Relaxed point defects in Al4PbO8 (C2/m)

Each is one defect in a periodic cell, named by the atoms that it adds and removes. Nearby atoms may have rearranged, and its site needn't be the most stable one. Unless it was free, the lattice is the bulk crystal's, which may come from another functional.

One interstitial Li atom (Al20LiO40Pb5, net moment 1 μB), relaxed in r2SCAN with the lattice free:
66
Lattice="-5.0728 -0.0001 8.1319 -5.9121 -7.4537 0.0086 5.9121 -7.4537 -0.0088" pbc="T T T"
Pb -0.104 -12.168 0.006
Pb -0.104 -2.742 0.006
Pb -3.628 -7.455 0.272
O -1.437 -13.481 0.814
O -1.266 -10.462 0.797
O -1.246 -7.455 0.837
O -1.266 -4.448 0.797
O -1.437 -1.428 0.815
O 0.947 -11.979 1.924
O 0.956 -8.943 1.925
O 0.956 -5.967 1.925
O 0.947 -2.931 1.924
O -4.933 -7.455 1.988
Al -1.91 -13.421 2.471
Al -1.884 -10.453 2.455
Al -1.884 -4.457 2.455
Al -1.91 -1.489 2.471
Al -1.81 -7.455 2.552
O -2.822 -11.917 2.707
O -2.78 -8.928 2.661
O 3.094 -7.455 2.747
O -2.78 -5.982 2.661
O -2.822 -2.993 2.707
Al 1.237 -10.457 2.996
Al 1.265 -7.455 3.026
Al 1.237 -4.452 2.996
Al -4.67 -8.956 3.084
Al -4.67 -5.954 3.084
O -0.576 -10.447 3.694
O -6.502 -8.927 3.739
O -0.538 -7.455 3.717
O -6.502 -5.983 3.739
O -0.576 -4.463 3.694
O -4.464 -10.424 4.409
O 1.445 -8.951 4.365
O -4.461 -7.455 4.437
O 1.445 -5.959 4.365
O -4.464 -4.486 4.409
Al -6.293 -10.455 5.101
Al -0.378 -8.902 5.13
Al -6.288 -7.455 5.107
Al -0.378 -6.008 5.13
Al -6.293 -4.455 5.101
O -2.22 -11.921 5.386
O -2.273 -8.962 5.427
O -2.273 -5.948 5.427
O -2.22 -2.989 5.386
O -8.142 -7.455 5.476
Al -3.149 -13.398 5.558
Al -3.149 -1.512 5.558
Al -3.158 -10.463 5.669
Al -3.146 -7.455 5.654
Al -3.158 -4.447 5.669
O -6.004 -11.953 6.17
O -5.991 -8.944 6.209
O -0.167 -7.455 6.172
O -5.991 -5.966 6.209
O -6.004 -2.957 6.17
O -3.697 -13.39 7.222
O -3.697 -1.52 7.222
O -3.802 -10.576 7.311
O -3.69 -7.455 7.347
O -3.802 -4.334 7.311
Li -0.949 -7.455 7.839
Pb -4.976 -9.03 8.114
Pb -4.976 -5.88 8.114
